Relaxed structures from a DFT study of Si2H6 adsorbed on Ge(100)-(2×1), with one H on each dimer atom

They can include metastable forms and reference structures, such as a clean host or a free molecule. Learned potentials proposed many of the starting structures, and made any amorphous part.

A slab (Ge56H30Si2), relaxed in r2SCAN+rVV10 with the first 32 atoms held:
88
Lattice="11.3135 0 0 0 11.3135 0 0 0 32" pbc="T T F"
H 3.677 0.849 5.007
H 9.331 0.846 5
H 4.808 1.98 5.007
H 10.467 1.982 5
H 0.846 3.674 5
H 6.505 3.677 5.007
H 1.982 4.811 5
H 7.637 4.808 5.007
H 3.674 6.503 5
H 9.334 6.505 5.007
H 4.811 7.639 5
H 10.465 7.637 5.007
H 0.849 9.334 5.007
H 6.503 9.331 5
H 1.98 10.465 5.007
H 7.639 10.467 5
Ge 2.828 0 5.937
Ge 8.485 0 5.937
Ge 0 2.828 5.937
Ge 5.657 2.828 5.937
Ge 2.828 5.657 5.937
Ge 8.485 5.657 5.937
Ge 0 8.485 5.937
Ge 5.657 8.485 5.937
Ge 1.414 1.414 7.352
Ge 7.071 1.414 7.352
Ge 4.243 4.243 7.352
Ge 9.899 4.243 7.352
Ge 1.414 7.071 7.352
Ge 7.071 7.071 7.352
Ge 4.243 9.899 7.352
Ge 9.899 9.899 7.352
Ge 11.291 0.022 8.758
Ge 8.507 2.808 8.757
Ge 2.806 2.85 8.758
Ge 0.021 5.635 8.758
Ge 5.636 5.679 8.759
Ge 2.853 8.463 8.757
Ge 8.462 8.507 8.759
Ge 5.679 11.29 8.757
Ge 4.242 1.411 10.081
Ge 7.072 4.244 10.084
Ge 9.898 7.07 10.085
Ge 1.418 9.9 10.08
Ge 9.898 1.415 10.253
Ge 1.412 4.242 10.253
Ge 4.246 7.074 10.255
Ge 7.07 9.899 10.256
Ge 5.659 2.823 11.44
Ge 0.006 8.484 11.438
Ge 2.829 11.312 11.446
Ge 8.483 5.659 11.451
Ge 8.484 0.002 11.712
Ge 11.311 2.828 11.714
Ge 2.828 5.659 11.706
Ge 5.657 8.487 11.721
Ge 1.495 1.332 13
Ge 6.987 1.497 13.006
Ge 4.323 4.158 12.985
Ge 9.814 4.324 13.006
Ge 7.154 6.992 13.015
Ge 1.335 7.154 12.999
Ge 9.988 9.819 12.989
Ge 4.159 9.983 13.01
Ge 9.035 7.957 14.25
Ge 5.118 0.539 14.263
Ge 3.356 2.305 14.254
Ge 7.95 3.361 14.267
Ge 6.178 5.119 14.251
Ge 10.79 6.185 14.259
Ge 2.295 9.016 14.264
Ge 0.53 10.782 14.258
H 5.745 8.399 15.6
H 5.485 0.177 15.712
H 2.981 2.69 15.695
H 8.322 2.986 15.712
H 5.757 5.478 15.686
H 11.164 5.816 15.705
H 8.696 8.36 15.694
H 2.665 8.636 15.708
H 0.145 11.158 15.7
Si 6.098 8.614 17.03
H 8.097 6.101 17.094
H 7.029 9.767 17.118
H 4.856 8.96 17.769
Si 7.081 6.714 17.989
H 6.052 5.692 18.305
H 7.753 7.112 19.255

A slab (Ge56H30Si2), relaxed in r2SCAN+rVV10 with the first 32 atoms held:
88
Lattice="11.3135 0 0 0 11.3135 0 0 0 32" pbc="T T F"
H 3.677 0.849 5.007
H 9.331 0.846 5
H 4.808 1.98 5.007
H 10.467 1.982 5
H 0.846 3.674 5
H 6.505 3.677 5.007
H 1.982 4.811 5
H 7.637 4.808 5.007
H 3.674 6.503 5
H 9.334 6.505 5.007
H 4.811 7.639 5
H 10.465 7.637 5.007
H 0.849 9.334 5.007
H 6.503 9.331 5
H 1.98 10.465 5.007
H 7.639 10.467 5
Ge 2.828 0 5.937
Ge 8.485 0 5.937
Ge 0 2.828 5.937
Ge 5.657 2.828 5.937
Ge 2.828 5.657 5.937
Ge 8.485 5.657 5.937
Ge 0 8.485 5.937
Ge 5.657 8.485 5.937
Ge 1.414 1.414 7.352
Ge 7.071 1.414 7.352
Ge 4.243 4.243 7.352
Ge 9.899 4.243 7.352
Ge 1.414 7.071 7.352
Ge 7.071 7.071 7.352
Ge 4.243 9.899 7.352
Ge 9.899 9.899 7.352
Ge 11.289 0.022 8.757
Ge 8.507 2.806 8.759
Ge 2.809 2.85 8.757
Ge 0.023 5.635 8.758
Ge 5.635 5.677 8.758
Ge 2.851 8.462 8.758
Ge 8.463 8.509 8.757
Ge 5.679 11.292 8.759
Ge 4.245 1.416 10.085
Ge 7.07 4.241 10.086
Ge 9.9 7.075 10.08
Ge 1.41 9.898 10.079
Ge 9.897 1.412 10.255
Ge 1.418 4.242 10.252
Ge 4.244 7.068 10.253
Ge 7.073 9.9 10.256
Ge 2.822 0.001 11.436
Ge 8.484 5.663 11.438
Ge 0 8.486 11.446
Ge 5.66 2.825 11.454
Ge 0.003 2.826 11.706
Ge 2.832 5.655 11.716
Ge 5.659 8.482 11.71
Ge 8.486 11.311 11.723
Ge 1.495 1.331 13
Ge 6.99 1.493 13.02
Ge 4.329 4.159 13.009
Ge 9.821 4.329 12.982
Ge 7.156 6.989 13.005
Ge 1.334 7.153 13.001
Ge 9.985 9.815 13.01
Ge 4.154 9.978 12.984
Ge 5.107 0.523 14.249
Ge 3.354 2.297 14.262
Ge 7.968 3.369 14.25
Ge 6.194 5.126 14.269
Ge 10.786 6.181 14.254
Ge 9.024 7.947 14.263
Ge 2.301 9.016 14.258
Ge 0.536 10.781 14.265
H 8.395 0.144 15.596
H 5.439 0.105 15.691
H 2.978 2.664 15.708
H 8.401 3.017 15.684
H 5.825 5.5 15.714
H 11.161 5.794 15.695
H 8.656 8.312 15.712
H 2.688 8.641 15.698
H 0.165 11.16 15.709
H 5.983 2.454 16.901
Si 8.032 11.293 17.03
H 7.169 10.092 17.161
H 9.282 11.056 17.8
Si 6.927 1.864 17.886
H 7.902 2.91 18.286
H 6.153 1.458 19.089
